Relaxed surfaces of La3AlZnSeS6 (P63)

Miller indices refer to the conventional cell with roughly a = 10.2 Å, c = 6.2 Å. A slab's termination, or an adsorbate's site, needn't be the most stable one. Unless it was free, the lattice is the bulk crystal's, which may come from another functional.

A (10-10) slab (4 Al, 12 La, 24 S, 4 Se and 4 Zn atoms), relaxed in r2SCAN+rVV10:
48
Lattice="6.1305 0 0 0 10.2951 0 0 0 33.4717" pbc="T T F"
Al 1.499 0.16 8.52
S 2.456 2.093 8.584
S 4.687 5.566 8.614
S 2.538 8.644 8.946
La 5.937 3.198 9.203
S 5.571 0.202 9.257
La 6.12 7.582 10.004
Se 1.429 5.108 10.746
Zn 3.792 5.188 10.729
La 3.169 0.52 11.269
S 4.561 3.102 11.582
S 4.609 6.76 12.223
S 1.552 8.662 12.337
S 1.572 2.029 13.035
La 0.081 4.599 13.299
Zn 0.761 10.291 13.769
Se 4.535 10.276 13.788
La 3.088 7.832 14.52
S 2.798 4.863 14.841
La 3.101 1.883 15.505
S 5.871 6.658 15.542
S 1.57 9.879 15.898
S 5.87 3.364 16.025
Al 1.32 5.147 16.74
Al 4.385 5.148 16.732
S 2.805 6.931 17.447
S 4.636 0.416 17.573
S 2.806 3.638 17.93
La 0.036 8.412 17.966
S 5.863 5.432 18.63
La 0.023 2.463 18.951
Se 1.469 0.019 19.683
Zn 3.826 0.004 19.703
La 3.147 5.696 20.173
S 4.637 8.266 20.437
S 4.617 1.633 21.135
S 1.544 3.535 21.248
S 1.495 7.194 21.889
La 0.103 9.775 22.203
Zn 0.727 5.107 22.743
Se 4.494 5.187 22.726
La 3.054 2.713 23.467
S 2.505 10.093 24.215
La 2.872 7.097 24.268
S 5.603 1.651 24.526
S 1.622 4.729 24.858
S 5.521 8.202 24.887
Al 4.564 10.135 24.952

A (10-11) slab (6 Al, 18 La, 36 S, 6 Se and 6 Zn atoms), relaxed in r2SCAN+rVV10 with the first 29 atoms held:
72
Lattice="10.2951 0 0 5.1476 10.8201 0 0 0 30.3102" pbc="T T F"
Se 10.295 9.171 12.133
S 1.502 0.583 12.249
La 10.874 6.301 12.387
Al 10.295 2.465 12.872
S 6.777 7.959 13.1
Zn 5.148 6.319 13.232
S 8.793 4.294 13.417
S 4.727 1.9 13.546
S 13.393 7.359 13.512
S 12.083 3.885 13.698
La 14.864 9.722 13.755
Zn 10.295 10.505 14.074
La 7.03 2.467 15.023
S 5.568 5.034 15.112
S 12.345 10.394 15.146
S 10.008 1.741 15.172
Al 10.295 4.201 15.397
S 10.582 6.608 15.546
La 2.686 1.641 15.591
La 7.609 7.035 15.602
S 8.665 9.795 15.558
La 3.265 6.209 16.17
Se 5.148 8.458 16.343
S 8.507 4.465 17.019
Se 5.148 1.824 17.185
S 11.797 4.056 17.301
La 10.874 9.775 17.439
Al 10.295 5.938 17.923
S 1.63 0.612 18.152
S 6.723 4.265 7.832
Zn 5.124 2.749 8.273
S 3.047 3.575 8.325
Al 5.238 10.354 8.301
S 8.773 0.943 8.43
S 9.831 9.146 8.372
La 4.491 5.824 8.58
S 1.884 0.527 8.928
Zn 10.217 7.091 9.097
S 4.926 8.547 9.416
S 12.293 6.774 9.902
La 12.125 9.739 9.871
S 5.55 1.414 10.018
Al 10.402 1.202 10.38
La 7.651 3.518 10.408
S 8.581 6.271 10.38
S 10.643 3.401 10.636
La 7.821 8.996 10.594
La 3.266 2.714 11.175
Se 5.184 4.96 11.228
S 8.571 0.965 11.848
Zn 5.096 9.86 18.222
S 8.714 7.713 18.294
S 8.262 0.229 18.4
S 4.894 5.457 18.548
S 12.205 7.434 18.47
La 9.886 2.516 19.053
Zn 5.084 3.253 19.063
S 5.409 8.489 20.124
S 10.165 5.179 20.158
La 7.212 6.046 20.21
S 7.153 3.082 20.255
La 2.83 5.558 20.486
S 3.291 2.648 20.59
La 7.443 10.415 20.638
S 10.496 10.388 20.638
La 13.456 9.863 20.897
Al 10.3 8.296 21.488
Se 10.239 1.066 21.681
La 5.435 2.623 22.201
S 8.273 7.989 22.154
S 12.204 7.647 22.322
Se 5.152 5.367 22.423

A (10-10) slab (6 Al, 18 La, 36 S, 6 Se and 6 Zn atoms), relaxed in r2SCAN+rVV10 with the first 30 atoms held:
72
Lattice="6.1305 0 0 0 10.2951 0 0 0 42.3875" pbc="T T F"
S 1.521 9.875 15.888
S 5.836 3.359 16.034
Al 1.285 5.148 16.736
Al 4.35 5.148 16.736
S 2.771 6.936 17.437
S 4.586 0.42 17.583
S 2.771 3.646 17.934
La 6.124 8.413 17.953
S 5.836 5.434 18.635
La 6.124 2.461 18.955
Se 1.411 0 19.708
Zn 3.765 0 19.708
La 3.059 5.726 20.172
S 4.586 8.245 20.406
S 4.586 1.63 21.134
S 1.521 3.518 21.254
S 1.521 7.197 21.981
La 6.124 9.716 22.216
Zn 0.7 5.148 22.68
Se 4.476 5.148 22.68
La 3.059 2.686 23.433
S 2.771 10.008 23.752
La 3.059 7.03 24.435
S 5.836 1.502 24.454
S 1.521 4.727 24.804
S 5.836 8.507 24.95
Al 1.285 0 25.652
Al 4.35 0 25.652
S 2.771 1.788 26.353
S 4.586 5.568 26.499
Al 1.46 0.155 8.52
S 2.418 2.088 8.59
S 4.647 5.559 8.613
S 2.501 8.639 8.947
La 5.9 3.194 9.204
S 5.532 0.198 9.255
La 6.079 7.579 10.001
Se 1.388 5.104 10.749
Zn 3.753 5.183 10.729
La 3.13 0.517 11.268
S 4.521 3.098 11.583
S 4.571 6.757 12.222
S 1.509 8.662 12.332
S 1.532 2.027 13.033
La 0.04 4.592 13.302
Zn 0.715 10.292 13.76
Se 4.489 10.273 13.793
La 3.043 7.825 14.513
S 2.763 4.857 14.838
La 3.057 1.881 15.512
S 5.834 6.65 15.536
La 6.122 3.266 26.876
S 2.769 8.793 26.851
S 5.828 0.29 27.55
La 6.108 7.617 27.874
Se 1.423 5.17 28.595
Zn 3.78 5.15 28.628
La 3.105 0.556 29.085
S 4.598 3.121 29.355
S 4.574 6.781 30.055
S 1.505 8.686 30.166
S 1.456 2.049 30.804
La 0.065 4.631 31.12
Se 4.454 0.043 31.638
Zn 0.687 10.259 31.659
La 3.013 7.864 32.387
S 2.467 4.95 33.133
La 2.834 1.954 33.184
S 5.566 6.804 33.44
S 5.484 3.059 33.797
S 1.581 9.884 33.774
Al 4.526 4.993 33.867

A (10-11) slab (8 Al, 24 La, 48 S, 8 Se and 8 Zn atoms), relaxed in r2SCAN+rVV10 with the first 33 atoms held:
96
Lattice="10.2951 0 0 5.1476 10.8201 0 0 0 35.3617" pbc="T T F"
La 7.03 2.467 15.023
S 5.568 5.034 15.112
S 12.345 10.394 15.146
S 10.008 1.741 15.172
Al 10.295 4.201 15.397
S 10.582 6.608 15.546
La 2.686 1.641 15.591
La 7.609 7.035 15.602
S 8.665 9.795 15.558
La 3.265 6.209 16.17
Se 5.148 8.458 16.343
S 8.507 4.465 17.019
Se 5.148 1.824 17.185
S 11.797 4.056 17.301
La 10.874 9.775 17.439
Al 10.295 5.938 17.923
S 1.63 0.612 18.152
Zn 5.148 9.792 18.283
S 8.793 7.767 18.469
S 8.245 0.013 18.564
S 4.727 5.373 18.598
La 9.716 2.376 18.806
S 12.083 7.358 18.75
Zn 5.148 3.158 19.125
La 7.03 5.941 20.075
S 7.197 3.048 20.197
S 10.008 5.215 20.224
S 5.568 8.507 20.163
Al 10.295 7.675 20.449
S 3.518 2.448 20.61
La 2.686 5.115 20.643
S 10.582 10.082 20.597
La 7.609 10.509 20.654
S 6.611 4.055 7.59
S 8.42 0.776 7.855
Zn 5.013 2.553 8.097
S 9.729 8.812 8.225
S 2.962 3.406 8.29
Al 5.014 10.478 8.28
La 4.469 5.646 8.536
S 4.913 8.422 8.913
Zn 10.237 6.804 9.017
S 1.726 0.381 9.191
La 12.127 9.52 9.569
S 5.501 1.184 9.813
S 12.31 6.575 9.863
La 7.715 3.101 9.973
S 8.629 5.908 10.289
La 7.79 8.596 10.404
S 10.663 3.189 10.811
Al 10.632 0.955 10.877
La 3.376 2.534 11.112
Se 5.358 4.71 11.129
S 8.571 0.438 11.495
Se 10.286 9.054 11.947
La 10.919 6.204 12.383
S 1.616 0.603 12.674
S 6.722 7.878 12.959
Al 10.55 2.681 13.107
Zn 5.168 6.139 13.109
S 13.438 7.271 13.338
S 4.821 1.788 13.455
S 8.868 4.303 13.472
S 2 3.985 13.805
La 14.809 9.684 13.816
Zn 10.298 10.357 14.001
La 13.529 9.701 21.245
Se 10.298 1.155 21.367
S 8.558 7.871 22.04
S 11.901 7.465 22.236
Se 5.127 5.348 22.271
La 5.639 2.446 22.535
Al 10.255 9.616 23.094
S 11.949 4.067 23.233
Zn 10.239 2.511 23.283
S 3.485 0.424 23.379
S 7.031 0.132 23.547
S 8.254 3.714 23.454
S 4.889 8.995 23.64
La 9.92 6.015 24.013
Zn 5.079 6.785 24.131
S 10.535 1.181 25.227
S 10.168 8.66 25.197
S 7.154 6.598 25.316
La 7.182 9.55 25.334
La 13.129 9.076 25.581
La 2.262 3.127 25.742
S 3.28 6.178 25.66
S 5.331 3.121 25.765
La 8.307 2.604 25.969
Al 5.152 1.062 26.67
Se 10.225 4.631 26.726
S 3.12 0.693 27.263
La 5.435 6.112 27.253
S 7.066 0.367 27.416
Se 5.144 8.864 27.522
